Relaxed structures from a DFT study of Co on Mo's site in free-standing monolayer 2H-MoS2

They can include metastable forms and reference structures, such as a clean host or a free molecule. Learned potentials proposed many of the starting structures, and made any amorphous part.

A slab (CoMo35S72, charge +2, net moment 1 μB), relaxed in r2SCAN+rVV10:
108
Lattice="19.0338 0 0 -9.5169 16.4837 0 0 0 19" pbc="T T F"
S 3.165 1.821 7.94
S 6.345 1.833 7.941
S 9.509 1.835 7.941
S 12.668 1.839 7.941
S 15.825 1.852 7.934
S -1.592 4.576 7.932
S 1.573 4.557 7.941
S 4.758 4.572 7.943
S 7.926 4.581 7.942
S 11.092 4.585 7.942
S 14.258 4.592 7.941
S -3.175 7.322 7.943
S 0.002 7.316 7.946
S 3.175 7.314 7.946
S 6.345 7.325 7.941
S 9.512 7.328 7.942
S 12.682 7.33 7.942
S -4.756 10.066 7.943
S -1.581 10.066 7.944
S 1.594 10.068 7.944
S 4.769 10.076 7.946
S 7.936 10.076 7.942
S 11.101 10.071 7.941
S -6.322 12.807 7.938
S -3.159 12.812 7.941
S 0.009 12.818 7.944
S 3.181 12.823 7.946
S 6.356 12.842 7.941
S 9.522 12.83 7.94
S -4.736 15.554 7.937
S -1.58 15.568 7.943
S 1.587 15.571 7.943
S 4.757 15.573 7.931
S -0.025 1.704 8.042
S -7.929 15.566 7.998
S 8.028 15.652 8.041
Mo 6.351 0.003 9.5
Mo 9.518 0.004 9.5
Mo 12.687 0.007 9.5
Mo 15.814 0.038 9.5
Mo 1.58 2.737 9.5
Mo 4.755 2.739 9.5
Mo 7.925 2.749 9.5
Mo 11.089 2.753 9.5
Mo 14.249 2.761 9.5
Mo 17.39 2.768 9.5
Mo -0.006 5.475 9.5
Mo 3.169 5.474 9.5
Mo 6.341 5.494 9.5
Mo 9.509 5.498 9.5
Mo 12.676 5.502 9.5
Mo 15.854 5.491 9.5
Mo -1.586 8.233 9.5
Mo 1.59 8.233 9.5
Mo 4.764 8.238 9.5
Mo 7.929 8.244 9.5
Mo 11.098 8.244 9.5
Mo 14.272 8.238 9.501
Mo -3.168 10.983 9.5
Mo 0.007 10.984 9.5
Mo 3.181 10.989 9.5
Mo 6.36 11.001 9.5
Mo 9.522 10.995 9.5
Mo 12.689 10.981 9.5
Mo -7.897 13.716 9.5
Mo -4.744 13.727 9.5
Mo -1.579 13.734 9.5
Mo 1.593 13.74 9.5
Mo 7.936 13.746 9.5
Mo 4.771 13.75 9.5
Co -9.387 16.408 9.5
Mo -6.31 16.463 9.5
S -0.025 1.704 10.959
S -7.929 15.566 11.002
S 8.027 15.652 10.959
S 3.165 1.82 11.061
S 6.345 1.833 11.06
S 9.509 1.835 11.059
S 12.668 1.838 11.059
S 15.825 1.852 11.066
S -1.592 4.576 11.069
S 1.573 4.557 11.059
S 4.758 4.572 11.058
S 7.926 4.581 11.058
S 11.092 4.584 11.059
S 14.258 4.592 11.059
S -3.175 7.322 11.058
S 0.002 7.316 11.055
S 3.175 7.314 11.055
S 6.345 7.325 11.059
S 9.512 7.328 11.059
S 12.682 7.329 11.059
S -4.756 10.067 11.058
S -1.581 10.066 11.057
S 1.594 10.068 11.056
S 4.769 10.076 11.055
S 7.936 10.076 11.058
S 11.101 10.071 11.06
S -6.322 12.807 11.063
S -3.159 12.812 11.059
S 0.009 12.818 11.056
S 3.181 12.823 11.055
S 6.356 12.842 11.059
S 9.522 12.831 11.061
S -4.736 15.554 11.063
S -1.58 15.568 11.057
S 1.587 15.571 11.057
S 4.757 15.573 11.069

A slab (CoMo35S72, charge +2, net moment 1 μB), relaxed in r2SCAN+rVV10:
108
Lattice="19.0338 0 0 -9.5169 16.4837 0 0 0 19" pbc="T T F"
S 0.018 1.794 7.939
S 3.19 1.841 7.89
S 6.358 1.839 7.907
S 9.525 1.836 7.917
S 12.695 1.832 7.925
S 15.87 1.805 7.937
S -1.583 4.57 7.912
S 1.592 4.589 7.9
S 4.772 4.586 7.907
S 7.94 4.583 7.915
S 11.106 4.579 7.919
S 14.273 4.568 7.919
S -3.177 7.319 7.915
S -0.001 7.326 7.91
S 3.178 7.327 7.913
S 6.352 7.33 7.917
S 9.519 7.328 7.919
S 12.685 7.323 7.916
S -4.767 10.072 7.915
S -1.59 10.071 7.914
S 1.587 10.072 7.917
S 4.762 10.074 7.923
S 7.935 10.077 7.925
S 11.093 10.076 7.919
S -6.35 12.827 7.912
S -3.173 12.82 7.91
S 0 12.822 7.917
S 3.171 12.82 7.926
S 6.34 12.824 7.944
S 9.499 12.841 7.937
S -7.954 15.602 7.94
S -4.746 15.567 7.9
S -1.582 15.572 7.913
S 1.589 15.57 7.923
S 4.76 15.562 7.944
S 7.984 15.598 8.041
Mo 3.188 0.004 9.449
Co 0.124 0.071 9.393
Mo 1.598 2.757 9.448
Mo 6.345 0.01 9.466
Mo 9.516 0.005 9.475
Mo 12.685 0.005 9.487
Mo -1.575 2.747 9.477
Mo 11.106 2.749 9.479
Mo 14.283 2.742 9.486
Mo 4.767 2.752 9.461
Mo 7.937 2.752 9.472
Mo 0.004 5.49 9.465
Mo 3.181 5.489 9.466
Mo 6.352 5.497 9.472
Mo 9.521 5.497 9.476
Mo 12.691 5.493 9.476
Mo 15.859 5.483 9.471
Mo -1.588 8.236 9.469
Mo 1.586 8.236 9.47
Mo 4.763 8.238 9.475
Mo 7.935 8.243 9.479
Mo 11.103 8.243 9.476
Mo 14.271 8.239 9.472
Mo -3.178 10.989 9.469
Mo -0.004 10.987 9.472
Mo 3.171 10.986 9.479
Mo 6.348 10.982 9.487
Mo 9.516 10.998 9.486
Mo 12.678 10.992 9.471
Mo -7.925 13.745 9.477
Mo -4.76 13.742 9.465
Mo -1.591 13.739 9.47
Mo 1.583 13.736 9.479
Mo 4.748 13.73 9.497
Mo 7.905 13.732 9.523
Mo 6.329 16.463 9.523
S 0.009 1.753 10.943
S -7.993 15.614 10.943
S 3.176 1.833 11.014
S 6.348 1.838 11.026
S 9.517 1.835 11.034
S 12.688 1.837 11.043
S -1.576 4.578 11.026
S 1.589 4.572 11.021
S 4.766 4.578 11.026
S 7.935 4.581 11.032
S 11.105 4.582 11.035
S 14.276 4.579 11.037
S -3.174 7.321 11.026
S 0 7.321 11.025
S 3.174 7.319 11.027
S 6.348 7.324 11.034
S 9.52 7.325 11.036
S 12.689 7.326 11.033
S -4.764 10.074 11.027
S -1.592 10.07 11.026
S 1.581 10.066 11.03
S 4.754 10.064 11.037
S 7.936 10.069 11.043
S 11.104 10.073 11.037
S -6.34 12.83 11.026
S -3.176 12.822 11.025
S -0.009 12.819 11.03
S 3.156 12.811 11.044
S -4.762 15.573 11.021
S -1.591 15.572 11.027
S 1.576 15.569 11.037
S 15.873 1.829 11.054
S 6.319 12.798 11.06
S 9.521 12.831 11.054
S 7.855 15.523 11.11
S 4.727 15.557 11.06

A slab (CoMo35S72, net moment 3 μB), relaxed in r2SCAN+rVV10:
108
Lattice="19.0338 0 0 -9.5169 16.4837 0 0 0 19" pbc="T T F"
S 3.159 1.823 7.948
S 6.34 1.83 7.944
S 9.515 1.83 7.944
S 12.686 1.83 7.944
S 15.857 1.831 7.943
S -1.588 4.594 7.935
S 1.58 4.587 7.939
S 4.755 4.574 7.944
S 7.928 4.576 7.944
S 11.101 4.577 7.944
S 14.273 4.581 7.944
S -3.174 7.329 7.943
S -0.001 7.332 7.943
S 3.172 7.326 7.944
S 6.343 7.324 7.944
S 9.515 7.324 7.944
S 12.688 7.325 7.944
S -4.756 10.07 7.943
S -1.585 10.074 7.944
S 1.587 10.075 7.944
S 4.759 10.074 7.944
S 7.929 10.07 7.944
S 11.105 10.069 7.944
S -6.332 12.811 7.936
S -3.167 12.816 7.944
S 0.002 12.82 7.944
S 3.173 12.821 7.945
S 6.346 12.825 7.942
S 9.514 12.816 7.943
S -4.754 15.557 7.939
S -1.586 15.567 7.945
S 1.588 15.567 7.944
S 4.763 15.566 7.942
S -0.007 1.8 7.999
S -7.962 15.577 7.999
S 7.983 15.598 7.988
Mo 9.517 -0.001 9.5
Mo 15.851 0.009 9.5
Co 0.228 0.131 9.501
Mo 4.753 2.743 9.5
Mo 7.927 2.744 9.5
Mo 11.1 2.746 9.5
Mo 14.271 2.75 9.5
Mo 1.571 2.772 9.5
Mo 17.417 2.779 9.5
Mo -3.174 5.501 9.5
Mo -0.003 5.502 9.5
Mo 3.17 5.493 9.5
Mo 6.341 5.492 9.5
Mo 9.514 5.492 9.5
Mo 12.687 5.494 9.5
Mo -4.759 8.241 9.5
Mo -1.587 8.244 9.5
Mo 1.586 8.244 9.5
Mo 4.758 8.241 9.5
Mo 7.929 8.239 9.5
Mo 11.102 8.239 9.5
Mo -6.34 10.984 9.5
Mo -3.171 10.986 9.5
Mo 0.001 10.989 9.5
Mo 3.173 10.989 9.5
Mo 6.343 10.99 9.5
Mo 9.517 10.983 9.5
Mo -4.753 13.73 9.5
Mo -1.584 13.734 9.5
Mo 1.587 13.736 9.5
Mo 4.761 13.738 9.5
Mo 7.934 13.722 9.5
Mo 11.115 13.693 9.5
Mo -6.33 16.458 9.5
Mo -3.175 16.482 9.5
Mo 3.173 16.481 9.5
S -0.007 1.801 11.002
S -7.961 15.577 11.002
S 7.985 15.599 11.011
S 3.159 1.824 11.052
S 6.34 1.83 11.056
S 9.514 1.83 11.056
S 12.686 1.831 11.056
S 15.857 1.831 11.057
S -1.588 4.594 11.064
S 1.58 4.588 11.06
S 4.755 4.575 11.055
S 7.928 4.576 11.055
S 11.101 4.577 11.055
S 14.273 4.582 11.056
S -3.174 7.329 11.057
S 0 7.332 11.056
S 3.172 7.326 11.055
S 6.343 7.324 11.056
S 9.515 7.324 11.055
S 12.688 7.325 11.056
S -4.756 10.069 11.057
S -1.585 10.073 11.056
S 1.587 10.074 11.056
S 4.759 10.074 11.056
S 7.929 10.07 11.056
S 11.105 10.069 11.056
S -6.332 12.811 11.065
S -3.167 12.816 11.056
S 0.002 12.82 11.057
S 3.173 12.821 11.055
S 6.346 12.825 11.058
S 9.514 12.816 11.057
S -4.753 15.557 11.061
S -1.586 15.567 11.055
S 1.587 15.567 11.056
S 4.763 15.566 11.058

A slab (CoMo35S72, net moment 3 μB), relaxed in r2SCAN+rVV10:
108
Lattice="19.0338 0 0 -9.5169 16.4837 0 0 0 19" pbc="T T F"
S 3.203 1.844 7.938
S 6.363 1.836 7.943
S 9.523 1.835 7.943
S 12.685 1.832 7.942
S 15.856 1.823 7.942
S -1.575 4.557 7.94
S 1.588 4.561 7.94
S 4.77 4.588 7.944
S 7.939 4.588 7.944
S 11.107 4.586 7.943
S 14.277 4.579 7.944
S -3.171 7.317 7.944
S 0.001 7.313 7.946
S 3.173 7.319 7.944
S 6.351 7.335 7.944
S 9.521 7.338 7.944
S 12.689 7.333 7.943
S -4.759 10.075 7.945
S -1.587 10.065 7.943
S 1.582 10.063 7.943
S 4.754 10.07 7.944
S 7.936 10.089 7.944
S 11.1 10.091 7.944
S -6.332 12.833 7.942
S -3.165 12.817 7.943
S -0.004 12.813 7.942
S 3.157 12.81 7.941
S 6.321 12.816 7.943
S -4.732 15.567 7.933
S -1.579 15.566 7.941
S 1.576 15.563 7.941
S 4.723 15.557 7.935
S 0.014 1.713 8.016
S 9.512 12.865 7.952
S -7.934 15.61 7.996
S 7.888 15.564 7.964
Mo 3.238 0.023 9.501
Mo 6.361 0.001 9.5
Mo 9.517 0 9.499
Mo 1.627 2.742 9.499
Mo 14.271 2.746 9.499
Mo 17.435 2.735 9.499
Mo 4.781 2.756 9.5
Mo 7.942 2.754 9.499
Mo 11.105 2.752 9.499
Mo -3.165 5.484 9.499
Mo 0.004 5.476 9.499
Mo 3.173 5.489 9.5
Mo 6.354 5.505 9.499
Mo 9.523 5.505 9.499
Mo 12.692 5.501 9.499
Mo -4.757 8.241 9.499
Mo -1.586 8.233 9.499
Mo 1.586 8.233 9.499
Mo 4.759 8.24 9.499
Mo 7.935 8.256 9.499
Mo 11.105 8.256 9.499
Mo -6.346 11 9.5
Mo -3.17 10.986 9.499
Mo -0.003 10.981 9.499
Mo 3.164 10.982 9.499
Mo 6.339 10.988 9.499
Mo 9.517 11.015 9.5
Mo -4.744 13.741 9.5
Mo -1.583 13.734 9.499
Mo 1.577 13.731 9.499
Mo 4.734 13.729 9.499
Mo -7.898 13.762 9.5
Mo 7.885 13.755 9.499
Co -9.391 16.424 9.501
Mo 3.153 16.48 9.499
Mo 6.288 16.479 9.498
S 0.014 1.713 10.984
S 9.511 12.865 11.048
S -7.933 15.61 11.004
S 7.891 15.566 11.031
S 3.203 1.845 11.061
S 6.363 1.836 11.056
S 9.523 1.835 11.055
S 12.685 1.832 11.055
S 15.856 1.823 11.055
S -1.575 4.557 11.058
S 1.587 4.561 11.059
S 4.77 4.588 11.055
S 7.939 4.588 11.055
S 11.107 4.585 11.055
S 14.277 4.579 11.054
S -3.17 7.317 11.054
S 0.001 7.313 11.053
S 3.173 7.319 11.055
S 6.351 7.335 11.055
S 9.521 7.338 11.055
S 12.69 7.333 11.055
S -4.759 10.075 11.054
S -1.587 10.065 11.055
S 1.582 10.063 11.056
S 4.754 10.07 11.055
S 7.935 10.089 11.055
S 11.1 10.091 11.055
S -6.332 12.833 11.058
S -3.165 12.816 11.056
S -0.003 12.813 11.056
S 3.157 12.811 11.057
S 6.321 12.816 11.055
S -4.73 15.567 11.067
S -1.578 15.566 11.057
S 1.576 15.563 11.057
S 4.723 15.557 11.062

A slab (CoMo35S72, net moment 1 μB), relaxed in r2SCAN+rVV10:
108
Lattice="19.0338 0 0 -9.5169 16.4837 0 0 0 19" pbc="T T F"
S -7.821 15.544 7.745
S 0.014 1.812 7.802
S 3.209 1.85 7.782
S 6.378 1.839 7.825
S -1.598 4.561 7.844
S 1.59 4.592 7.811
S 4.777 4.598 7.829
S -0.003 7.32 7.845
S 3.18 7.333 7.846
S -6.335 12.809 7.841
S -3.151 12.803 7.835
S -4.685 15.549 7.794
S -1.554 15.563 7.84
S 9.538 1.836 7.862
S 12.695 1.825 7.896
S 15.844 1.772 7.929
S 7.948 4.594 7.854
S 11.11 4.584 7.875
S 14.27 4.561 7.883
S -3.18 7.315 7.86
S 6.358 7.348 7.862
S 9.52 7.345 7.874
S 12.682 7.331 7.873
S -4.764 10.066 7.859
S -1.584 10.062 7.851
S 1.591 10.072 7.859
S 4.765 10.088 7.879
S 7.935 10.106 7.894
S 11.08 10.099 7.88
S 0.014 12.812 7.857
S 3.182 12.823 7.893
S 9.458 12.89 7.933
S 1.6 15.563 7.877
S 6.359 12.868 7.962
S 4.78 15.564 7.953
S 8.061 15.67 8.166
Co 0.41 0.105 9.154
Mo 1.594 2.744 9.333
Mo -6.281 16.471 9.318
Mo 6.369 0.002 9.379
Mo 9.52 -0.001 9.416
Mo 17.426 2.74 9.407
Mo 4.777 2.751 9.364
Mo 7.94 2.754 9.402
Mo 11.104 2.753 9.435
Mo 0.005 5.477 9.388
Mo 3.175 5.486 9.385
Mo 6.352 5.503 9.403
Mo 9.521 5.506 9.424
Mo 12.69 5.501 9.433
Mo 15.865 5.485 9.418
Mo -4.758 8.241 9.42
Mo -1.587 8.231 9.407
Mo 1.585 8.231 9.404
Mo 4.759 8.24 9.417
Mo 7.936 8.257 9.433
Mo 11.103 8.259 9.431
Mo -6.344 10.996 9.415
Mo -3.169 10.983 9.405
Mo -0.002 10.978 9.411
Mo 3.164 10.981 9.433
Mo -4.733 13.737 9.379
Mo -1.58 13.73 9.4
Mo 1.578 13.728 9.433
Mo -7.9 13.768 9.39
Mo 14.269 2.743 9.462
Mo 6.337 10.986 9.457
Mo 9.515 11.024 9.458
Mo 4.729 13.726 9.495
Mo 3.15 16.481 9.46
Mo 7.886 13.775 9.596
Mo 6.298 16.472 9.587
S -0.002 1.648 10.782
S -7.955 15.638 10.803
S 3.176 1.819 10.89
S 6.343 1.833 10.938
S 1.586 4.535 10.928
S 4.759 4.567 10.939
S -6.322 12.849 10.945
S -4.743 15.574 10.925
S 9.506 1.834 10.973
S 12.671 1.839 11.01
S 15.87 1.865 11.043
S -1.562 4.564 10.96
S 7.928 4.582 10.965
S 11.1 4.589 10.986
S 14.279 4.594 10.993
S -3.166 7.32 10.971
S 0.003 7.304 10.953
S 3.167 7.304 10.956
S 6.343 7.323 10.973
S 9.519 7.335 10.985
S 12.692 7.337 10.984
S -4.754 10.08 10.969
S -1.589 10.062 10.964
S 1.572 10.051 10.972
S 4.742 10.051 10.991
S 7.937 10.08 11.005
S 11.114 10.093 10.991
S -3.168 12.821 10.952
S -0.017 12.808 10.971
S 3.129 12.793 11.013
S 9.558 12.868 11.031
S -1.591 15.566 10.956
S 1.554 15.56 10.994
S 6.285 12.77 11.058
S 4.665 15.549 11.068
S 7.698 15.457 11.255

A slab (CoMo35S72, net moment 3 μB), relaxed in r2SCAN+rVV10:
108
Lattice="19.0338 0 0 -9.5169 16.4837 0 0 0 19" pbc="T T F"
S 6.334 1.831 7.942
S 9.517 1.831 7.943
S 12.699 1.831 7.943
S 0 1.906 7.942
S -1.589 4.612 7.944
S 1.589 4.613 7.943
S 4.754 4.573 7.942
S 7.929 4.574 7.943
S 11.105 4.574 7.943
S 14.279 4.573 7.943
S -3.175 7.336 7.942
S 0 7.346 7.939
S 3.174 7.336 7.942
S 6.343 7.321 7.942
S 9.517 7.319 7.942
S 12.69 7.321 7.943
S -4.758 10.073 7.941
S -1.587 10.081 7.942
S 1.587 10.081 7.942
S 4.758 10.073 7.941
S 7.929 10.064 7.942
S 11.104 10.064 7.941
S -6.343 12.812 7.94
S -3.171 12.82 7.941
S 0 12.825 7.942
S 3.172 12.821 7.942
S 6.343 12.812 7.941
S 9.516 12.807 7.936
S -4.761 15.561 7.943
S -1.588 15.569 7.943
S 1.589 15.57 7.944
S 4.761 15.562 7.945
S 3.143 1.822 7.95
S 15.891 1.821 7.952
S -7.95 15.565 7.962
S 7.949 15.565 7.964
Mo 6.34 0.001 9.498
Mo 9.517 0.001 9.498
Mo 12.694 0.001 9.499
Co -0.001 0.109 9.503
Mo 4.745 2.741 9.498
Mo 7.926 2.744 9.498
Mo 11.107 2.744 9.499
Mo 14.288 2.741 9.5
Mo -1.565 2.787 9.501
Mo 1.564 2.788 9.499
Mo -3.178 5.507 9.499
Mo 0 5.524 9.499
Mo 3.178 5.507 9.499
Mo 6.341 5.489 9.498
Mo 9.517 5.489 9.498
Mo 12.692 5.489 9.499
Mo -4.76 8.244 9.498
Mo 4.76 8.244 9.498
Mo 7.93 8.234 9.498
Mo 11.103 8.235 9.498
Mo -1.587 8.252 9.499
Mo 1.587 8.252 9.499
Mo -3.173 10.991 9.498
Mo 0 10.995 9.499
Mo 3.173 10.991 9.499
Mo 6.343 10.982 9.498
Mo 9.516 10.978 9.497
Mo 12.691 10.982 9.498
Mo -4.758 13.731 9.497
Mo -1.587 13.737 9.498
Mo 1.587 13.738 9.499
Mo 4.758 13.731 9.499
Mo 7.938 13.711 9.496
Mo 11.095 13.71 9.495
Mo -6.36 16.449 9.498
Mo 6.361 16.449 9.499
S 3.144 1.821 11.047
S 15.89 1.821 11.048
S -7.955 15.57 11.026
S 7.954 15.568 11.029
S 6.335 1.83 11.054
S 9.516 1.831 11.054
S 12.698 1.831 11.055
S 0 1.912 11.064
S -1.59 4.613 11.056
S 1.59 4.613 11.055
S 4.755 4.573 11.055
S 7.929 4.574 11.054
S 11.104 4.575 11.054
S 14.279 4.573 11.055
S -3.175 7.336 11.056
S 0 7.347 11.058
S 3.175 7.336 11.056
S 6.344 7.321 11.054
S 9.517 7.319 11.054
S 12.69 7.322 11.054
S -4.759 10.074 11.056
S -1.587 10.081 11.055
S 1.587 10.081 11.055
S 4.758 10.073 11.056
S 7.93 10.064 11.054
S 11.104 10.065 11.054
S -6.345 12.813 11.054
S -3.172 12.821 11.055
S 0 12.825 11.055
S 3.172 12.821 11.056
S 6.345 12.813 11.055
S 9.517 12.808 11.057
S -4.761 15.561 11.051
S -1.589 15.57 11.053
S 1.588 15.57 11.054
S 4.761 15.561 11.053

A slab (CoMo35S72, charge +1, net moment 2 μB), relaxed in r2SCAN+rVV10:
108
Lattice="19.0338 0 0 -9.5169 16.4837 0 0 0 19" pbc="T T F"
S 3.168 1.837 7.947
S 6.344 1.835 7.945
S 9.521 1.832 7.943
S 12.7 1.831 7.942
S 15.889 1.816 7.946
S -1.579 4.597 7.944
S 1.593 4.606 7.94
S 4.764 4.581 7.944
S 7.935 4.577 7.944
S 11.109 4.574 7.943
S 14.282 4.572 7.943
S -3.174 7.329 7.945
S 0 7.339 7.943
S 3.175 7.333 7.944
S 6.347 7.322 7.943
S 9.52 7.319 7.943
S 12.692 7.32 7.943
S -4.764 10.075 7.944
S -1.592 10.079 7.945
S 1.583 10.078 7.944
S 4.756 10.07 7.942
S 7.929 10.061 7.941
S 11.105 10.063 7.942
S -6.352 12.826 7.939
S -3.181 12.826 7.946
S -0.006 12.825 7.944
S 3.167 12.819 7.942
S 6.335 12.805 7.935
S 9.512 12.801 7.935
S -4.776 15.571 7.944
S -1.594 15.573 7.946
S 1.586 15.57 7.944
S 4.761 15.559 7.942
S 0.017 1.843 7.984
S -8.021 15.615 8.016
S 7.957 15.56 7.968
Mo 6.332 0.006 9.501
Mo 9.516 0.003 9.5
Mo 12.695 0.001 9.498
Co 0.129 0.199 9.511
Mo 7.934 2.746 9.501
Mo 11.111 2.744 9.5
Mo 14.292 2.739 9.499
Mo -1.565 2.772 9.501
Mo 1.591 2.79 9.505
Mo 4.759 2.752 9.503
Mo -3.173 5.495 9.501
Mo 0.005 5.512 9.502
Mo 3.181 5.502 9.502
Mo 6.349 5.493 9.501
Mo 9.522 5.49 9.5
Mo 12.696 5.488 9.5
Mo -1.589 8.247 9.501
Mo 1.587 8.248 9.501
Mo 4.761 8.242 9.501
Mo 7.933 8.234 9.5
Mo 11.106 8.234 9.5
Mo 14.273 8.242 9.5
Mo -3.18 10.993 9.501
Mo -0.004 10.994 9.501
Mo 3.171 10.989 9.5
Mo 6.342 10.979 9.499
Mo 9.516 10.974 9.498
Mo 12.683 10.99 9.5
Mo -4.772 13.743 9.501
Mo -1.593 13.741 9.501
Mo 1.584 13.738 9.499
Mo 4.758 13.729 9.497
Mo 7.926 13.697 9.493
Mo 11.085 13.707 9.5
Mo -6.353 16.482 9.503
Mo 6.358 16.452 9.495
S 0.018 1.85 11.027
S -8.016 15.613 10.991
S 7.973 15.571 11.007
S 3.17 1.837 11.06
S 6.345 1.835 11.059
S 9.522 1.832 11.057
S 12.701 1.83 11.056
S 15.888 1.813 11.051
S -1.581 4.597 11.059
S 1.593 4.609 11.065
S 4.765 4.582 11.06
S 7.936 4.577 11.058
S 11.109 4.574 11.057
S 14.281 4.57 11.057
S -3.175 7.329 11.057
S -0.001 7.34 11.06
S 3.176 7.334 11.058
S 6.348 7.324 11.058
S 9.52 7.319 11.057
S 12.691 7.32 11.057
S -4.764 10.075 11.057
S -1.592 10.079 11.057
S 1.584 10.079 11.057
S 4.757 10.071 11.057
S 7.929 10.062 11.057
S 11.104 10.063 11.057
S -6.354 12.825 11.062
S -3.181 12.826 11.056
S -0.005 12.826 11.056
S 3.169 12.82 11.055
S 6.338 12.809 11.058
S 9.508 12.803 11.058
S -4.774 15.57 11.06
S -1.593 15.573 11.055
S 1.588 15.57 11.055
S 4.764 15.559 11.051

A slab (CoMo35S72, charge +1, net moment 2 μB), relaxed in r2SCAN+rVV10:
108
Lattice="19.0338 0 0 -9.5169 16.4837 0 0 0 19" pbc="T T F"
S 3.137 1.824 7.947
S 6.332 1.833 7.933
S 9.511 1.834 7.932
S 12.683 1.838 7.936
S 15.857 1.854 7.948
S 4.748 4.568 7.939
S 7.922 4.576 7.933
S 11.096 4.578 7.933
S 14.269 4.584 7.939
S -3.171 7.323 7.935
S 0.001 7.321 7.942
S 3.171 7.318 7.939
S 6.34 7.318 7.932
S 9.512 7.32 7.929
S 12.687 7.321 7.93
S -4.751 10.062 7.926
S -1.579 10.068 7.931
S 1.593 10.071 7.932
S 4.765 10.073 7.93
S 7.931 10.067 7.923
S 11.105 10.062 7.921
S -6.317 12.794 7.91
S -3.157 12.812 7.922
S 0.009 12.821 7.929
S 3.18 12.824 7.929
S 6.35 12.83 7.92
S 9.521 12.813 7.911
S -7.912 15.533 7.934
S -4.746 15.557 7.923
S -1.582 15.57 7.929
S 1.591 15.573 7.93
S 4.767 15.576 7.925
S -1.588 4.577 7.951
S 1.571 4.567 7.957
S 8.006 15.615 7.983
S -0.017 1.743 8.053
Co 9.63 16.272 9.425
Mo 6.345 0 9.485
Mo 9.518 0.002 9.487
Mo 12.693 0.004 9.489
Mo 15.843 0.031 9.491
Mo 1.554 2.748 9.524
Mo 4.743 2.736 9.496
Mo 7.922 2.744 9.49
Mo 11.094 2.748 9.491
Mo 14.263 2.756 9.5
Mo 17.414 2.772 9.536
Mo -0.006 5.497 9.509
Mo 3.17 5.487 9.5
Mo 6.338 5.489 9.492
Mo 9.51 5.492 9.489
Mo 12.681 5.496 9.492
Mo 15.853 5.501 9.499
Mo -1.586 8.242 9.492
Mo 1.589 8.242 9.493
Mo 4.762 8.24 9.489
Mo 7.928 8.239 9.485
Mo 11.1 8.238 9.484
Mo 14.274 8.239 9.487
Mo -3.167 10.985 9.483
Mo 0.007 10.99 9.486
Mo 3.18 10.992 9.485
Mo 6.356 10.996 9.481
Mo 9.521 10.985 9.475
Mo 12.692 10.976 9.478
Mo -7.896 13.709 9.462
Mo -4.746 13.722 9.477
Mo -1.58 13.735 9.483
Mo 1.594 13.74 9.485
Mo 4.771 13.745 9.483
Mo 7.935 13.743 9.47
Mo -6.334 16.454 9.484
S 6.337 1.826 11.048
S 9.509 1.83 11.046
S 7.925 4.576 11.047
S 11.094 4.579 11.048
S 3.176 7.327 11.049
S 6.345 7.324 11.046
S 9.513 7.325 11.043
S 12.683 7.328 11.045
S -4.756 10.07 11.04
S -1.582 10.076 11.044
S 1.594 10.079 11.044
S 4.769 10.08 11.04
S 7.936 10.075 11.037
S 11.102 10.07 11.037
S -6.329 12.805 11.036
S -3.163 12.815 11.039
S 0.007 12.823 11.041
S 3.183 12.825 11.039
S 6.361 12.838 11.036
S 9.525 12.824 11.025
S -4.748 15.549 11.038
S -7.944 15.557 10.974
S -1.584 15.566 11.041
S 1.59 15.57 11.043
S 4.767 15.567 11.049
S 8.03 15.632 10.951
S 3.152 1.808 11.054
S 12.675 1.832 11.05
S 15.837 1.839 11.071
S -0.026 1.862 11.09
S -1.6 4.608 11.076
S 1.581 4.587 11.066
S 4.755 4.569 11.053
S 14.262 4.589 11.055
S -3.177 7.334 11.051
S 0.001 7.337 11.055
